Relaxed structures: amorphous Ge39As24Te37

A learned potential made each cell by melting and quenching, and DFT then relaxed it at 0 K.

A cell of the glass, with its volume free (24 As, 39 Ge and 37 Te atoms), relaxed in r2SCAN+rVV10:
100
Lattice="14.3303 0 0 0 14.3303 0 0 0 14.3303" pbc="T T T"
As 1.96 1.185 0.141
Te 4.649 9.796 0.061
As 2.189 13.026 0.177
Te 5.658 0.012 0.459
Ge 13.007 14.076 0.538
Ge 5.427 4.279 0.582
Te 0.661 9.413 0.613
Ge 11.249 4.998 0.783
Ge 14.229 6.815 1.006
Ge 8.722 12.62 1.114
Ge 9.223 0.768 1.418
Te 3.577 5.881 1.577
Ge 7.549 4.176 1.765
Ge 0.377 12.905 1.987
As 12.378 3.187 2.125
As 11.513 0.848 2.212
As 0.783 1.093 2.315
Te 10.916 11.535 2.304
Te 11.247 7.176 2.36
Te 6.565 11.825 2.352
Te 7.465 6.605 2.793
Ge 6.054 0.974 2.875
As 8.155 2.24 3.112
As 4.183 2.435 3.263
Te 0.799 5.658 3.721
Ge 2.602 0.68 3.864
Te 3.209 12.492 3.895
Te 10.932 3.982 4.226
Te 13.883 9.554 4.181
Ge 5.299 6.036 4.51
Ge 12.55 6.124 4.452
Te 3.792 8.867 4.525
As 6.422 13.395 4.457
Ge 9.763 11.505 4.621
Te 7.87 9.707 4.907
As 8.88 13.767 4.929
Ge 1.424 7.893 4.992
Ge 8.981 7.248 5.093
Te 13.712 13.329 5.131
Ge 5.343 3.555 5.154
Ge 11.51 1.775 5.868
Ge 1.274 0.774 5.978
Ge 1.532 11.752 6.069
Te 13.96 2.889 6.255
Ge 12.545 9.176 6.473
Te 3.154 3.966 6.597
Te 6.972 2.144 6.727
Te 6.8 6.544 6.677
Ge 11.065 11.126 6.659
Ge 11.749 6.778 6.804
Ge 5.2 8.907 6.925
As 4.3 13.866 7.204
As 8.338 13.433 7.336
Ge 12.185 13.239 7.354
Ge 1.25 7.731 7.49
As 1.959 13.689 7.807
As 10.246 2.549 7.94
As 8.93 10.985 7.86
Te 0.022 9.916 8.211
As 13.741 6.361 8.374
As 10.29 0.114 8.491
Te 5.138 11.745 8.521
Ge 5.318 1.292 8.619
Ge 14.118 3.947 8.69
Te 3.489 7.735 8.729
Ge 4.115 3.464 8.946
Te 9.724 7.614 9.06
Te 13.581 13.183 9.626
As 5.557 5.289 9.839
Te 11.891 3.255 9.892
As 9.5 11.684 10.164
Te 1.797 3.265 10.29
Ge 11.95 6.815 10.413
As 7.662 4.093 10.516
Te 6.818 0.227 10.552
Te 6.355 9.111 10.622
Ge 8.945 9.372 10.846
Ge 11.884 11.593 10.766
Ge 4.192 11.957 11.008
As 2.054 10.778 11.137
Te 3.228 14.319 11.377
Te 12.919 9.247 11.474
Ge 4.227 4.961 11.943
Te 2.126 6.845 12.024
Ge 6.929 2.349 12.085
As 8.384 5.765 12.222
As 1.156 12.831 12.291
Ge 5.944 11.024 12.492
Ge 8.27 12.086 12.97
Te 12.702 5.845 13.142
Ge 2.471 9.312 13.074
Te 13.933 1.668 13.317
Te 9.363 1.871 13.282
Te 11.507 12.406 13.291
As 4.857 2.341 13.448
Te 6.087 6.398 13.408
Te 9.074 9.419 13.499
Ge 11.902 9.672 14.047
Ge 9.08 4.369 14.164
As 1.665 5.388 14.185

A cell of the glass, with its volume free (24 As, 39 Ge and 37 Te atoms), relaxed in r2SCAN+rVV10:
100
Lattice="14.2384 0 0 0 14.2384 0 0 0 14.2384" pbc="T T T"
Ge 7.71 4.116 0.125
As 12.424 4.457 0.093
As 13.745 10.726 0.147
As 2.653 0.612 0.345
Te 8.618 12.129 0.359
As 13.404 2.232 0.826
Ge 4.433 13.272 0.934
As 13.803 13.031 1.028
Ge 13.139 8.402 1.446
Te 1.394 3.571 1.462
Te 5.219 5.085 1.595
Te 6.551 8.864 1.597
As 10.802 9.287 1.787
Te 2.261 7.698 2.001
As 10.604 11.739 2.135
As 6.12 0.378 2.162
Te 8.705 2.52 2.177
Te 3.234 11.236 2.163
As 9.231 6.098 2.681
Ge 0.836 12.052 2.926
Ge 6.836 6.63 2.994
Te 12.777 6.12 3.429
Ge 11.964 3.215 3.468
Ge 1.181 5.589 3.504
Te 4.344 1.439 3.744
Ge 9.855 8.224 3.745
Te 0.056 9.535 3.664
Te 11.121 0.495 3.887
Ge 7.339 13.341 3.963
Ge 7.258 3.38 4.293
Ge 9.7 4.222 4.28
As 9.382 11.861 4.304
As 8.068 9.74 4.55
As 1.19 13.435 4.926
As 12.09 10.505 4.958
Ge 6.038 6.884 5.336
Te 4.116 8.676 5.309
Ge 13.154 0.267 5.515
Te 8.052 1.163 5.632
Te 13.715 2.862 5.552
Te 5.722 12.143 5.683
As 11.276 8.293 5.769
Ge 3.944 14.229 6.076
Te 0.589 6.65 6.214
Te 5.019 4.666 6.308
As 1.557 11.416 6.298
As 9.184 9.396 6.77
Ge 7.96 7.258 6.929
Ge 13.445 11.198 6.933
Te 9.348 5.054 7.246
Ge 2.769 7.568 7.248
Te 5.901 1.187 7.725
As 12.603 13.395 7.661
Ge 7.098 13.002 7.903
As 9.63 13.168 7.922
Ge 9.81 1.531 8.045
Ge 13.982 4.752 8.063
Ge 2.552 12.635 8.291
Te 2.004 3.222 8.512
Ge 4.355 6.073 8.46
Te 13.113 9.284 8.736
Te 0.529 0.056 8.8
Te 6.211 7.987 8.773
Ge 1.515 8.877 9.008
Te 5.677 11.445 9.459
Te 12.038 2.181 9.645
Te 10.452 6.084 9.745
Te 8.179 2.28 10.166
Ge 2.919 4.967 10.176
Te 0.794 6.591 10.243
Ge 9.789 12.778 10.4
Te 3.744 0.605 10.453
Te 2.333 10.831 10.496
Te 9.295 10.074 10.588
As 12.358 12.586 10.789
Ge 10.286 3.731 10.931
Ge 5.881 13.394 11.243
Ge 6.732 9.097 11.262
Ge 12.481 0.646 11.786
Ge 13.46 8.93 11.764
Ge 8.312 0.09 12.009
As 13.663 4.153 12.203
Te 7.528 6.49 12.306
Te 3.818 7.792 12.422
As 3.603 4.393 12.494
Te 11.639 7.079 12.61
As 12.086 10.892 12.616
As 0.196 1.853 12.748
Ge 3.767 1.915 12.722
Ge 9.738 10.162 13.208
Te 5.166 11.698 13.192
Ge 10.23 3.635 13.426
Ge 1.401 5.034 13.449
As 1.22 13.222 13.433
Te 6.337 1.875 13.468
Te 10.622 1.006 13.626
Ge 2.107 10.829 13.636
Ge 1.357 7.586 13.709
Ge 5.663 7.057 14.078
Ge 9.487 7.862 14.213

A cell of the glass, with its volume free (24 As, 39 Ge and 37 Te atoms), relaxed in r2SCAN+rVV10:
100
Lattice="14.3195 0 0 0 14.3195 0 0 0 14.3195" pbc="T T T"
Te 5.31 14.313 0.002
Te 4.279 7.541 0.081
Ge 1.916 9.116 0.347
Te 9.152 2.176 0.612
Te 11.878 4.422 0.563
As 5.348 9.894 0.605
As 8.137 7.13 0.68
Te 0.675 6.55 0.827
As 13.958 1.272 0.903
Ge 3.411 1.716 0.856
Ge 1.719 14.237 0.98
Ge 6.527 1.918 1.254
As 13.237 9.952 1.344
Te 10.82 13.405 1.583
Ge 10.253 7.862 1.751
Ge 4.948 6.398 2.496
Ge 11.505 5.895 2.653
Te 2.836 4.676 2.83
Ge 7.265 5.191 2.829
As 6.397 9.52 2.84
Ge 11.748 11.264 2.905
Te 2.195 9.363 3.02
As 5.884 11.951 2.995
Ge 12.721 0.816 3.131
As 13.754 7.038 3.12
Ge 10.495 2.137 3.17
Te 1.788 13.517 3.519
As 6.1 2.875 3.558
Te 9.792 9.648 3.615
Ge 3.508 11.559 3.622
As 8.905 0.308 3.822
As 4.759 8.193 4.18
Ge 0.76 5.316 4.391
Te 10.15 4.45 4.498
Ge 3.819 2.924 4.664
Te 14.179 2.831 4.886
Te 6.913 6.666 5.087
Te 12.456 12.574 5.102
Ge 7.361 1.558 5.217
Ge 6.084 12.155 5.476
Ge 1.955 1.293 5.729
Ge 10.07 13.68 5.85
As 10.942 7.185 6.02
As 4.002 10.83 5.969
Te 1.914 6.771 6.264
Te 8.456 11.479 6.335
Te 5.499 0.184 6.432
Te 12.648 9.147 6.442
Te 8.436 3.15 6.92
Te 4.719 4.167 6.879
Te 2.417 12.501 7.197
Te 12.396 5.316 7.434
Te 8.884 7.544 7.602
Ge 10.648 1.473 7.688
Ge 14.138 7.369 7.71
Ge 2.728 2.666 7.777
Te 13.614 0.44 7.974
Te 5.095 8.386 8.343
As 1.434 10.545 8.699
Ge 3.43 6.074 8.883
Te 9.336 13.821 9.029
Te 1.112 4.005 9.345
Te 3.601 1.023 9.659
As 7.236 5.057 9.735
Ge 11.211 5.55 9.845
Ge 10.446 3.115 9.894
As 10.199 7.8 9.856
Ge 3.438 9.685 9.855
Te 6.033 12.382 10.009
Ge 14.145 8.299 10.086
As 7.855 10.467 10.113
Ge 13.244 13.397 10.083
Te 11.713 11.092 10.249
Ge 0.783 11.868 10.682
Ge 1.169 1.667 10.857
As 8.084 3.013 10.859
Te 4.957 5.145 11.051
Ge 8.241 6.904 11.088
Te 2.251 7.677 11.103
Te 13.427 5.952 11.371
As 6.662 8.763 11.474
As 4.392 11.123 11.641
As 9.415 14.153 11.642
Ge 9.418 11.691 11.677
Te 12.224 2.62 11.813
Ge 11.855 0.073 11.902
Ge 4.821 2.447 11.864
As 13.64 10.332 11.972
As 2.639 12.84 11.952
Te 2.405 3.063 12.986
Ge 8.25 3.938 13.137
As 9.384 6.117 13.12
Ge 12.67 6.707 13.834
Ge 7.421 9.179 13.785
Ge 13.902 11.666 14.035
Ge 12.718 13.802 14.14
Te 5.819 4.076 14.203
As 11.474 8.923 14.216
Te 9.031 11.162 14.209
Ge 2.05 11.968 14.256

A cell of the glass, with its volume free (24 As, 39 Ge and 37 Te atoms), relaxed in r2SCAN+rVV10:
100
Lattice="14.3178 0 0 0 14.3178 0 0 0 14.3178" pbc="T T T"
As 0.441 12.621 0.008
Ge 7.874 0.49 0.075
Ge 10.686 9.422 0.137
Ge 2.51 13.731 0.481
As 10.201 0.96 0.661
Te 11.163 4.225 0.834
Ge 7.413 4.643 0.807
Ge 7.453 11.42 1.125
Te 4.829 4.962 1.17
Ge 10.954 13.045 1.347
Te 0.797 4.441 1.416
Te 12.615 8.41 1.522
As 8.681 9.289 1.502
Te 2.068 8.254 1.582
Ge 4.83 7.949 2.011
Te 6.231 0.504 2.1
Ge 0.221 11.178 2.24
Te 5.392 10.915 2.624
Ge 8.951 3.983 2.728
Ge 12.39 5.864 2.658
As 9.015 12.392 2.743
Ge 12.845 12.921 2.94
Ge 2.136 14.286 2.872
Te 13.911 1.105 3.027
As 9.917 1.655 3.025
As 9.434 10.135 3.698
Te 7.209 7.313 3.796
As 8.109 0.159 3.871
Te 3.616 1.762 3.996
Te 2.029 12.078 4.105
Te 10.335 5.609 4.359
Te 6.58 3.548 4.582
Te 2.812 5.59 4.728
Ge 7.077 9.85 4.782
Te 14.179 8.873 5.091
Te 11.475 12.985 5.203
Ge 5.614 5.891 5.258
Te 4.054 9.2 5.552
Ge 14.253 1.034 5.658
Te 12.831 6.539 5.929
Ge 1.993 7.737 6.132
Ge 2.243 1.724 6.216
As 13.787 13.045 6.433
Ge 6.512 1.934 6.825
Te 12.534 2.596 6.791
As 4.775 12.936 6.761
Ge 2.856 4.01 6.913
As 10.478 9.316 7.045
Ge 8.064 8.867 7.155
Te 8.702 12.587 7.322
Te 8.986 2.614 7.595
As 5.695 6.275 7.676
Ge 3.955 10.767 7.65
Ge 3.127 0.063 7.839
Te 8.297 6.324 7.816
Ge 5.197 3.873 7.872
As 11.573 7.376 8.08
Ge 10.349 0.355 8.161
Te 0.924 4.777 8.452
Ge 1.238 7.329 8.49
As 1.601 10.637 8.477
Ge 6.421 12.623 8.59
Ge 13.52 8.925 8.668
Ge 10.671 11.145 8.779
As 13.255 13.659 8.766
As 13.841 1.775 8.939
Ge 1.351 13.024 8.974
Te 5.993 10.099 9.255
Ge 4.05 1.041 9.912
Te 3.312 7.653 10.107
Te 6.493 0.228 10.327
Te 4.411 3.568 10.331
Ge 8.445 3.472 10.729
Te 11.054 4.628 10.792
Ge 2.279 9.938 10.795
Te 9.026 10.264 10.774
Te 10.099 0.265 11.033
Ge 12.621 2.379 11.251
Te 13 8.42 11.284
As 2.13 0.937 11.429
Te 7.036 5.863 11.376
As 3.701 11.848 11.429
As 1.48 12.93 11.418
Te 0.605 4.027 11.852
Ge 9.497 12.326 12.282
As 0.601 9.584 12.632
As 10.055 7.812 12.653
Ge 4.499 6.04 12.895
Ge 11.644 5.907 13.145
Te 7.188 2.746 13.176
As 7.248 12.694 13.262
As 1.804 7.543 13.452
As 3.178 1.451 13.611
Te 13.432 0.565 13.747
Ge 14.197 5.901 13.678
Ge 8 6.715 13.69
As 11.44 11.661 13.655
Te 5.831 8.336 13.757
Ge 0.963 2.514 13.978
Te 3.941 11.606 14.136

A cell of the glass, with its volume free (24 As, 39 Ge and 37 Te atoms), relaxed in r2SCAN+rVV10:
100
Lattice="14.2744 0 0 0 14.2744 0 0 0 14.2744" pbc="T T T"
Ge 1.649 6.593 0.078
Ge 5.194 12.298 0.127
Te 7.852 12.137 0.305
As 8.91 1.509 0.551
As 11.422 1.437 0.735
Ge 9.723 8.669 0.678
Te 1.994 4.066 0.772
Te 10.748 6.212 0.99
As 11.82 11.703 0.981
As 8.38 5.051 1.082
Te 5.674 1.948 1.423
Ge 2.038 10.12 1.423
As 4.487 10.395 1.571
Te 1.126 13.868 1.564
As 13.236 8.316 1.937
As 1.365 7.855 2.248
Ge 11.216 13.726 2.25
Ge 6.409 8.459 2.424
As 8.638 2.971 2.592
Te 5.116 6.103 2.592
As 13.136 10.647 2.812
Ge 9.496 9.97 2.878
As 7.742 11.729 2.862
As 1.64 11.867 3.192
As 4.125 12.166 3.31
As 8.941 13.857 3.306
Te 11.155 3.466 3.363
Ge 4.229 2.898 3.671
Te 8.736 7.622 3.931
Te 0.222 4.865 4.206
Ge 12.148 6.298 4.397
Te 12.875 13.978 4.369
As 11.38 10.113 4.469
Te 2.297 1.141 4.557
As 3.098 8.483 4.911
Te 6.179 1.498 5.103
Ge 4.847 6.812 5.087
Ge 4.172 10.62 5.22
Ge 11.881 2.034 5.469
Te 8.114 4.797 5.59
Te 13.572 8.373 5.726
Ge 11.293 12.279 5.729
As 9.143 13.396 5.709
Te 6.696 10.406 5.954
Ge 7.135 7.294 6.059
Ge 4.122 0.042 6.272
Ge 14.262 2.9 6.315
Ge 0.951 6.319 6.351
Te 3.9 4.813 6.489
As 9.852 1.262 6.745
Ge 6.209 3.518 6.77
Ge 11.367 5.623 6.918
Te 2.471 11.609 7.003
Ge 1.886 8.579 7.142
As 10.562 7.979 7.311
Te 13.696 5.01 8.139
As 12.158 12.236 8.072
Ge 8.367 7.322 8.285
Ge 6.337 10.999 8.444
Ge 11.282 0.235 8.542
Te 3.596 1.729 8.452
Te 13.867 1.014 8.721
Te 7.134 13.452 8.725
Te 10.255 3.985 8.772
Ge 6.252 2.372 9.006
Te 4.058 8.08 8.999
Ge 3.952 10.717 8.974
As 10.141 11.035 9.314
Ge 11.417 8.893 9.398
Te 7.615 9.261 9.949
Te 13.814 9.774 10.004
Ge 8.513 5.519 10.101
Te 5.803 4.722 10.26
Ge 3.556 14.082 10.423
Te 2.117 4.53 10.734
As 0.563 7.404 10.667
Te 9.908 0.778 10.775
Ge 0.296 2.632 10.77
Ge 2.807 11.366 11.131
Ge 2.633 8.699 11.253
Te 10.724 7.344 11.379
Ge 7.5 13.052 11.375
Te 10.61 11.663 11.847
As 13.58 13.459 11.875
Te 5.644 0.81 11.999
Te 5.358 11.152 12.048
Te 1.6 0.788 12.276
Te 12.659 3.362 12.313
Ge 11.879 0.868 12.601
Ge 5.781 3.479 12.732
Ge 3.131 3.219 12.853
As 13.956 6.727 12.87
Ge 11.139 9.361 13.027
Te 8.767 3.65 13.136
Te 3.845 7.424 13.224
As 0.996 10.52 13.515
Ge 13.431 8.915 13.825
Ge 13.927 12.472 14.139
Te 7.331 8.087 14.166
Ge 4.092 0.37 14.268

A cell of the glass, with its volume free (24 As, 39 Ge and 37 Te atoms), relaxed in r2SCAN+rVV10:
100
Lattice="14.2157 0 0 0 14.2157 0 0 0 14.2157" pbc="T T T"
Ge 5.314 2.108 0.047
Te 14.183 4.962 0.267
Te 3.132 3.674 0.44
Ge 11.389 5.716 0.389
Te 8.735 0.143 0.726
Ge 0.762 0.787 0.883
As 5.707 8.991 0.988
Ge 1.027 12.602 1.265
As 12.696 1.426 1.477
Ge 11.138 13.583 1.639
Te 1.177 8.206 1.726
Ge 3.161 11.501 1.658
As 9.722 7.456 1.805
Ge 8.872 2.518 1.862
Te 6.42 3.369 2.089
Te 5.02 13.191 2.214
As 2.511 1.894 2.284
Te 8.341 11.197 2.337
As 12.057 8.168 2.414
As 11.547 4.613 3.09
As 9.261 5.459 3.138
Te 13.642 11.79 3.176
Ge 4.633 8.827 3.272
As 2.449 9.84 3.348
Ge 9.053 9.088 3.601
Ge 13.404 1.793 3.83
As 1.141 3.275 3.84
Te 4.632 6.349 4.035
As 12.887 6.433 3.994
Te 10.719 13.65 4.305
Ge 9.313 1.908 4.364
As 11.299 9.362 4.542
Ge 14.078 13.819 4.779
Te 7.151 0.429 4.866
Ge 11.546 2.939 4.942
Ge 8.413 12.236 4.895
Te 2.479 13.791 5.022
Te 5.324 10.682 5.073
Ge 9.37 6.28 5.407
Te 4.637 3.085 5.61
Te 7.626 8.182 5.584
Ge 2.265 2.076 5.781
As 11.571 7.294 5.904
Te 8.161 4.04 6.053
Te 0.335 9.641 6.368
Ge 4.296 7.048 6.576
Te 1.964 5.834 6.884
Te 12.608 3.932 7.075
Ge 13.212 13.429 7.096
Ge 4.298 9.602 7.318
Te 10.215 10.537 7.288
Ge 12.756 11.068 7.62
Te 10.808 0.247 7.733
As 2.273 12.289 7.896
Ge 5.445 2.852 8.109
Ge 0.813 7.769 8.136
Ge 7.976 1.984 8.19
As 1.6 2.083 8.212
Te 5.83 5.614 8.429
As 4.426 13.446 8.493
Te 6.693 9.766 8.645
As 0.705 14.082 8.737
Te 12.791 7.094 9.167
Ge 11.916 2.512 9.305
As 3.696 1.501 9.398
Te 9.469 3.672 9.819
As 2.342 8.614 9.917
As 10.049 10.683 9.935
Ge 9.915 13.179 10.006
Ge 4.136 6.712 10.22
Te 12.695 10.656 10.221
As 1.916 11.141 10.188
Te 7.53 0.041 10.275
Ge 13.078 4.894 10.648
Ge 4.14 12.136 10.638
Ge 5.8 10.289 11.07
Te 3.076 4.652 11.413
Ge 14.026 13.165 11.414
Te 7.961 7.205 11.768
Ge 5.473 7.909 11.912
Ge 8.864 2.001 12.042
Ge 0.755 5.748 12.027
Te 11.184 6.283 11.962
As 0.952 8.21 11.968
Te 11.407 14.025 12.111
Te 6.45 3.406 12.175
Te 0.755 1.495 12.561
Te 7.635 11.385 12.562
Te 3.523 13.727 12.567
Te 11.142 9.233 12.996
Ge 12.648 2.863 13.415
Te 14.089 11.293 13.557
Ge 2.651 8.392 13.805
Ge 8.486 9.027 13.77
As 4.069 10.397 13.938
Ge 11.462 11.824 13.915
Ge 5.861 13.81 13.93
Ge 7.491 5.206 14.034
As 9.738 3.838 14.117
As 4.677 6.976 14.068
